Relaxed surfaces of LiTiAsO5 (Pnma)

Miller indices refer to the conventional cell with roughly a = 7.5 Å, b = 6.6 Å, c = 7.5 Å. A slab's termination, or an adsorbate's site, needn't be the most stable one. Unless it was free, the lattice is the bulk crystal's, which may come from another functional.

A (001) slab with H added as an adsorbate (4 As, 1 H, 4 Li, 20 O and 4 Ti atoms, net moment 1 μB), relaxed in r2SCAN with the first 11 atoms held:
33
Lattice="6.5888 0 0 0 7.5057 0 0 0 22.3805" pbc="T T F"
O 0.217 4.604 6.131
O 3.071 4.606 6.126
Ti 4.938 4.977 6.661
O 4.939 6.604 6.974
As 1.646 4.664 7.067
O 1.647 3.283 8.031
O 1.646 6.103 7.964
Li 3.541 0.085 8.054
Li 6.345 0.085 8.058
O 4.942 1.445 8.151
O 4.931 4.227 8.325
As 4.938 2.743 9.163
O 1.641 0.93 9.452
O 3.596 6.572 9.746
O 6.274 6.573 9.745
Ti 1.643 2.621 9.891
Ti 1.639 6.527 10
O 3.59 2.834 10.163
O 6.285 2.84 10.162
As 4.935 6.467 10.749
O 1.626 4.65 10.819
O 4.942 0.427 11.631
O 4.933 5.156 11.749
H 1.67 4.903 11.751
Li 3.638 3.718 11.865
Li 6.27 3.745 11.857
O 1.652 2.31 12.003
O 1.655 6.97 11.965
As 1.654 0.866 12.895
O 4.957 2.802 12.966
Ti 4.95 1.172 13.299
O 0.22 0.822 13.839
O 3.089 0.828 13.838

A (001) slab with H added as an adsorbate (4 As, 1 H, 4 Li, 20 O and 4 Ti atoms, net moment 1 μB), relaxed in r2SCAN with the first 11 atoms held:
33
Lattice="6.5888 0 0 0 7.5057 0 0 0 22.3805" pbc="T T F"
O 0.217 4.604 6.131
O 3.071 4.606 6.126
Ti 4.938 4.977 6.661
O 4.939 6.604 6.974
As 1.646 4.664 7.067
O 1.647 3.283 8.031
O 1.646 6.103 7.964
Li 3.541 0.085 8.054
Li 6.345 0.085 8.058
O 4.942 1.445 8.151
O 4.931 4.227 8.325
As 4.937 2.739 9.17
O 1.63 0.928 9.331
O 3.584 6.602 9.726
O 6.294 6.572 9.723
Ti 1.64 2.565 9.835
Ti 1.648 6.324 10.047
O 3.587 2.825 10.167
O 6.287 2.851 10.165
O 1.668 4.682 10.564
As 4.94 6.535 10.723
O 4.955 0.518 11.547
Li 3.472 3.925 11.748
O 4.922 5.229 11.74
Li 6.334 3.888 11.789
O 1.64 7.037 11.846
O 1.639 2.359 11.905
As 1.645 0.917 12.805
O 4.938 3.06 13.124
Ti 4.942 1.167 13.295
O 0.244 0.864 13.77
O 3.048 0.861 13.763
H 4.91 3.624 13.906

A (001) slab (4 As, 4 Li, 20 O and 4 Ti atoms), relaxed in r2SCAN with the first 11 atoms held:
32
Lattice="6.5888 0 0 0 7.5057 0 0 0 22.3805" pbc="T T F"
O 0.217 4.604 6.131
O 3.071 4.606 6.126
Ti 4.938 4.977 6.661
O 4.939 6.604 6.974
As 1.646 4.664 7.067
O 1.647 3.283 8.031
O 1.646 6.103 7.964
Li 3.541 0.085 8.054
Li 6.345 0.085 8.058
O 4.942 1.445 8.151
O 4.931 4.227 8.325
As 4.939 2.738 9.17
O 1.64 0.928 9.328
O 3.584 6.592 9.724
O 6.294 6.587 9.726
Ti 1.645 2.564 9.833
Ti 1.646 6.317 10.051
O 3.585 2.83 10.16
O 6.293 2.84 10.158
O 1.651 4.681 10.557
As 4.938 6.493 10.713
O 4.938 0.476 11.56
O 4.935 5.198 11.732
Li 3.529 3.841 11.825
Li 6.334 3.837 11.829
O 1.645 2.35 11.918
O 1.644 7.035 11.853
As 1.644 0.911 12.816
O 4.937 2.854 12.912
Ti 4.938 1.226 13.223
O 0.217 0.855 13.754
O 3.071 0.853 13.755

A (001) slab (8 As, 8 Li, 40 O and 8 Ti atoms), relaxed in r2SCAN+rVV10:
64
Lattice="6.5788 0 0 0 7.4599 0 0 0 29.8044" pbc="T T F"
O 0.217 4.591 7.356
O 3.072 4.591 7.356
Ti 4.934 4.948 7.909
O 4.934 6.568 8.244
As 1.645 4.637 8.288
O 1.645 3.232 9.219
O 1.645 6.052 9.221
Li 3.526 0.069 9.34
Li 6.342 0.069 9.34
O 4.934 1.418 9.391
O 4.934 4.202 9.572
As 4.934 2.711 10.412
O 1.645 0.873 10.515
Ti 1.645 2.522 11.001
O 3.598 6.537 11.047
O 6.27 6.537 11.047
Ti 1.645 6.267 11.3
O 3.572 2.786 11.386
O 6.297 2.786 11.386
O 1.645 4.613 11.756
As 4.934 6.517 12.061
O 4.934 0.485 12.951
O 4.934 5.136 13.029
O 1.645 2.348 13.065
Li 0.02 3.745 13.067
Li 3.269 3.745 13.067
O 1.645 7 13.075
As 1.645 0.943 14
O 4.934 2.882 14.291
Ti 4.934 1.218 14.71
O 0.304 4.667 14.797
O 2.986 4.667 14.797
O 0.304 0.937 15.007
O 2.986 0.937 15.007
Ti 4.934 4.948 15.094
O 4.934 6.612 15.513
As 1.645 4.673 15.804
Li 0.02 0.015 16.737
Li 3.269 0.015 16.737
O 1.645 3.27 16.729
O 1.645 6.078 16.74
O 4.934 1.406 16.775
O 4.934 4.215 16.853
As 4.934 2.788 17.743
O 1.645 0.883 18.049
O 3.572 6.516 18.419
O 6.297 6.516 18.419
Ti 1.645 2.537 18.504
O 3.598 2.807 18.758
O 6.27 2.807 18.758
Ti 1.645 6.252 18.803
O 1.645 4.603 19.289
As 4.934 6.441 19.392
O 4.934 0.472 20.232
O 4.934 5.148 20.413
Li 3.526 3.799 20.464
Li 6.342 3.799 20.464
O 1.645 2.322 20.584
O 1.645 6.962 20.586
As 1.645 0.907 21.516
O 4.934 2.838 21.56
Ti 4.934 1.218 21.895
O 0.217 0.861 22.448
O 3.072 0.861 22.448

A (101) slab (8 As, 8 Li, 40 O and 8 Ti atoms), relaxed in r2SCAN+rVV10:
64
Lattice="6.5788 0 0 0 10.5279 0 0 0 25.7768" pbc="T T F"
O 5.122 3.555 7.348
Li 6.32 4.82 7.88
Li 0.146 10.483 8.093
O 0.338 1.82 8.234
O 3.027 1.994 8.265
Ti 4.915 2.313 8.444
O 1.525 9.419 8.565
O 1.462 4.281 8.682
As 1.636 2.611 8.934
O 5.04 0.296 9.044
O 6.302 5.977 9.392
O 3.551 5.825 9.488
O 4.856 8.205 9.785
Ti 1.669 5.789 10.02
O 5.039 3.178 10.1
As 4.909 6.564 10.146
As 1.637 9.224 10.189
Ti 4.922 9.937 10.538
O 1.635 2.265 10.589
O 1.693 7.57 10.612
O 2.98 9.954 10.933
O 0.283 9.863 11.005
O 1.623 4.972 11.504
As 4.962 2.662 11.712
O 4.989 6.235 11.803
O 4.938 0.991 11.883
Ti 1.652 2.893 12.379
O 3.592 3.335 12.39
O 6.294 3.328 12.47
O 4.917 9.044 12.577
Li 0.012 5.233 12.863
Li 3.301 5.206 12.914
Li 3.276 10.503 12.88
Li 6.566 10.465 12.897
O 1.628 1.395 13.2
O 3.004 7.111 13.307
O 0.303 7.104 13.387
Ti 4.942 7.546 13.398
O 1.649 9.449 13.893
O 1.7 4.205 13.973
As 1.673 7.778 14.064
O 4.912 5.467 14.273
O 6.27 0.486 14.843
O 3.573 0.576 14.772
Ti 1.632 0.502 15.238
O 4.983 2.869 15.165
O 4.924 8.174 15.188
As 4.926 1.215 15.588
As 1.619 3.875 15.631
O 1.75 7.261 15.677
Ti 4.959 4.65 15.757
O 1.567 2.234 15.992
O 0.261 4.615 16.288
O 3.013 4.463 16.385
O 1.751 10.143 16.732
As 4.926 7.828 16.843
O 4.752 6.159 17.095
O 4.814 1.021 17.212
Ti 1.626 8.126 17.333
O 6.316 8.445 17.512
O 3.628 8.62 17.542
Li 3.435 10.484 17.684
Li 3.031 5.62 17.896
O 1.832 6.884 18.428

A (100) slab (8 As, 8 Li, 40 O and 8 Ti atoms), relaxed in r2SCAN+rVV10:
64
Lattice="6.5788 0 0 0 7.4287 0 0 0 31.6434" pbc="T T F"
O 4.934 5.263 7.343
O 1.645 3.612 7.999
Ti 4.934 5.242 8.936
As 1.645 4.709 9.171
O 0.28 5.731 9.389
O 3.009 5.731 9.389
O 4.934 3.417 9.538
Li 0.009 7.205 10.56
Li 3.28 7.205 10.56
O 1.645 3.839 10.744
As 4.934 2.682 11.024
O 3.546 1.702 11.099
O 6.322 1.702 11.099
O 4.934 6.326 11.075
Ti 1.645 2.208 11.512
O 1.645 0.048 11.631
O 4.934 3.703 12.393
Ti 4.934 5.742 12.693
O 0.299 5.484 12.992
O 2.99 5.484 12.992
As 1.645 6.484 13.002
O 1.645 2.583 13.175
O 4.934 0.084 13.454
Li 0.02 3.725 13.947
Li 3.27 3.725 13.947
O 1.645 7.371 14.428
O 4.934 4.93 14.775
As 4.934 0.983 14.871
O 3.589 1.985 14.898
O 6.279 1.985 14.898
Ti 1.645 1.683 15.211
O 1.645 3.725 15.394
O 4.934 0.011 16.249
Ti 4.934 5.398 16.432
O 0.3 5.699 16.746
O 2.989 5.699 16.746
As 1.645 4.697 16.773
O 1.645 1.215 16.868
O 4.934 3.656 17.216
Li 3.309 0.011 17.697
Li 6.559 0.011 17.697
O 1.645 3.799 18.189
O 4.934 6.298 18.469
As 4.934 2.77 18.642
O 3.588 1.77 18.652
O 6.28 1.77 18.652
Ti 1.645 2.027 18.951
O 1.645 7.418 19.25
O 4.934 3.763 20.013
Ti 4.934 5.923 20.131
O 0.257 5.416 20.545
O 3.032 5.416 20.545
O 1.645 2.612 20.569
As 1.645 6.397 20.619
O 4.934 0.124 20.899
Li 3.298 3.491 21.083
Li 6.57 3.491 21.083
O 1.645 7.131 22.106
O 3.57 2.016 22.254
O 6.299 2.016 22.254
As 4.934 0.994 22.472
Ti 1.645 1.528 22.708
O 4.934 7.326 23.644
O 1.645 1.549 24.301

A (001) slab (12 As, 12 Li, 60 O and 12 Ti atoms), relaxed in r2SCAN+rVV10 with the first 42 atoms held:
96
Lattice="6.5788 0 0 0 7.4599 0 0 0 37.2331" pbc="T T F"
As 1.645 0.946 14.025
O 4.934 2.877 14.282
Ti 4.934 1.217 14.716
O 0.301 4.673 14.779
O 2.988 4.673 14.779
O 0.301 0.943 15.026
O 2.988 0.943 15.026
Ti 4.934 4.947 15.089
O 4.934 6.607 15.522
As 1.645 4.676 15.779
O 1.645 3.252 16.675
O 1.645 6.062 16.744
Li 0 0 16.759
Li 3.289 0 16.759
O 4.934 1.398 16.775
O 4.934 4.208 16.844
As 4.934 2.784 17.74
O 1.645 0.853 17.996
Ti 1.645 2.513 18.43
O 3.59 6.517 18.493
O 6.278 6.517 18.493
O 3.59 2.787 18.74
O 6.278 2.787 18.74
Ti 1.645 6.243 18.803
O 1.645 4.583 19.237
As 4.934 6.514 19.493
O 4.934 0.478 20.389
O 1.645 2.332 20.489
Li 0 3.73 20.474
Li 3.289 3.73 20.474
O 4.934 5.128 20.458
O 1.645 6.982 20.558
As 1.645 0.946 21.454
O 4.934 2.877 21.711
Ti 4.934 1.217 22.145
O 0.301 4.673 22.207
O 2.988 4.673 22.207
O 0.301 0.943 22.454
O 2.988 0.943 22.454
Ti 4.934 4.947 22.517
O 4.934 6.607 22.951
As 1.645 4.676 23.208
O 0.218 4.588 7.369
O 3.072 4.588 7.369
Ti 4.934 4.945 7.919
As 1.645 4.635 8.302
O 4.934 6.565 8.254
O 1.645 3.23 9.232
O 1.645 6.05 9.234
Li 3.524 0.065 9.347
Li 6.344 0.065 9.347
O 4.934 1.417 9.394
O 4.934 4.202 9.584
As 4.934 2.707 10.417
O 1.645 0.869 10.527
Ti 1.645 2.517 11.014
O 3.596 6.538 11.053
O 6.272 6.538 11.053
Ti 1.645 6.269 11.318
O 3.572 2.778 11.392
O 6.296 2.778 11.392
O 1.645 4.613 11.767
As 4.934 6.516 12.064
O 4.934 0.479 12.961
O 4.934 5.132 13.027
O 1.645 2.346 13.08
Li 0.018 3.739 13.065
Li 3.271 3.739 13.065
O 1.645 7.003 13.094
O 1.645 3.273 24.139
Li 0.018 0.009 24.168
Li 3.271 0.009 24.168
O 4.934 1.402 24.206
O 1.645 6.076 24.153
O 4.934 4.209 24.272
As 4.934 2.786 25.169
O 1.645 0.883 25.466
O 3.572 6.508 25.841
O 6.296 6.508 25.841
Ti 1.645 2.539 25.915
O 3.596 2.808 26.18
O 6.272 2.808 26.18
Ti 1.645 6.247 26.219
O 1.645 4.599 26.707
As 4.934 6.437 26.816
O 4.934 0.472 27.649
O 4.934 5.146 27.839
Li 3.524 3.795 27.886
Li 6.344 3.795 27.886
O 1.645 2.32 27.999
O 1.645 6.96 28.001
As 1.645 0.905 28.931
O 4.934 2.835 28.979
Ti 4.934 1.215 29.314
O 0.218 0.858 29.864
O 3.072 0.858 29.864

A (101) slab (12 As, 12 Li, 60 O and 12 Ti atoms), relaxed in r2SCAN+rVV10 with the first 48 atoms held:
96
Lattice="6.5788 0 0 0 10.5279 0 0 0 31.0406" pbc="T T F"
O 4.934 0.958 11.913
O 4.934 6.199 11.89
Ti 1.645 2.916 12.299
O 3.59 3.328 12.325
O 6.278 3.328 12.325
O 4.934 9.006 12.614
Li 0 5.22 12.888
Li 3.289 5.22 12.888
Li 0 10.484 12.888
Li 3.289 10.484 12.888
O 1.645 1.433 13.163
O 0.301 7.111 13.451
O 2.988 7.111 13.451
Ti 4.934 7.524 13.478
O 1.645 4.24 13.886
O 1.645 9.482 13.864
As 1.645 7.819 14.158
O 4.934 5.488 14.367
O 3.59 0.511 14.782
O 6.278 0.511 14.782
O 4.934 2.856 15.123
Ti 1.645 0.535 15.195
O 4.934 8.239 15.243
As 4.934 1.215 15.493
As 1.645 3.939 15.548
Ti 4.934 4.618 15.846
O 1.645 7.442 15.798
O 1.645 2.297 15.917
O 0.301 4.643 16.258
O 2.988 4.643 16.258
O 1.645 10.193 16.674
As 4.934 7.862 16.882
O 4.934 0.913 17.154
O 4.934 6.2 17.177
Ti 1.645 8.157 17.563
O 3.59 8.57 17.589
O 6.278 8.57 17.589
O 4.934 3.72 17.878
Li 0 5.198 18.152
Li 3.289 5.198 18.152
Li 0 10.462 18.152
Li 3.289 10.462 18.152
O 1.645 6.675 18.427
O 0.301 1.825 18.715
O 2.988 1.825 18.715
Ti 4.934 2.238 18.742
O 1.645 4.196 19.128
O 1.645 9.482 19.15
O 5.103 3.538 7.312
Li 6.26 4.802 7.926
Li 0.14 10.448 8.121
O 0.315 1.793 8.187
O 2.994 1.965 8.16
Ti 4.885 2.261 8.364
O 1.445 4.267 8.645
O 1.537 9.404 8.582
As 1.623 2.591 8.866
O 5.03 0.253 9.063
O 3.556 5.789 9.522
O 6.282 5.923 9.469
O 4.859 8.16 9.838
O 4.97 3.1 10.024
Ti 1.667 5.772 10.003
As 4.894 6.525 10.223
As 1.643 9.204 10.206
O 1.658 2.244 10.521
O 1.697 7.546 10.613
Ti 4.924 9.901 10.563
O 0.287 9.847 11.013
O 2.985 9.926 10.957
O 1.633 4.96 11.484
As 4.935 2.62 11.645
As 1.646 2.533 19.395
O 4.923 0.193 19.556
O 3.577 5.834 20.028
O 6.275 5.755 20.083
O 4.987 8.135 20.427
O 4.947 2.909 20.52
Ti 1.635 5.78 20.477
As 4.932 6.477 20.834
As 1.604 9.156 20.817
O 1.681 2.053 21.017
Ti 4.956 9.909 21.037
O 1.57 7.521 21.203
O 0.267 9.893 21.519
O 2.992 9.758 21.571
O 1.741 4.9 21.978
As 4.913 2.562 22.175
O 4.734 0.886 22.395
O 4.826 6.277 22.459
Ti 1.596 2.892 22.676
O 6.283 3.189 22.88
O 3.604 3.361 22.854
Li 3.43 5.233 22.919
Li 2.971 0.352 23.115
O 1.813 1.615 23.729
